Relaxed crystal structures

Tm2Si2O7 (C2/m), relaxed in HSE06:
{"group": "C2/m", "cell": {"a": 6.764, "b": 8.867, "c": 4.724, "beta": 102.08}, "sites": [["Tm", "4g", 0, 0.308, 0], ["Si", "4i", 0.2197, 0, 0.4106], ["O", "2c", 0, 0, 0.5], ["O", "4i", 0.3839, 0, 0.7149], ["O", "8j", 0.2356, 0.1508, 0.2189]]}

SnSiO4 (I-4), relaxed in HSE06:
{"group": "I-4", "cell": {"a": 5.311, "c": 7.835}, "sites": [["Sn", "2a", 0, 0, 0], ["Si", "2c", 0, 0.5, 0.25], ["O", "8g", 0.1212, 0.277, 0.1351]]}

GeSiO4 (Cmcm), relaxed in HSE06:
{"group": "Cmcm", "cell": {"a": 5.263, "b": 7.659, "c": 6.02}, "sites": [["Ge", "4a", 0, 0, 0], ["Si", "4c", 0, 0.346, 0.25], ["O", "8f", 0, 0.2299, 0.0301], ["O", "8g", 0.2566, 0.4738, 0.25]]}

Bi2Si2O7 (C2/m), relaxed in HSE06:
{"group": "C2/m", "cell": {"a": 7.069, "b": 9.349, "c": 4.712, "beta": 100.25}, "sites": [["Bi", "4g", 0, 0.3092, 0], ["Si", "4i", 0.2176, 0, 0.4252], ["O", "2c", 0, 0, 0.5], ["O", "4i", 0.3699, 0, 0.7333], ["O", "8j", 0.249, 0.1443, 0.2478]]}
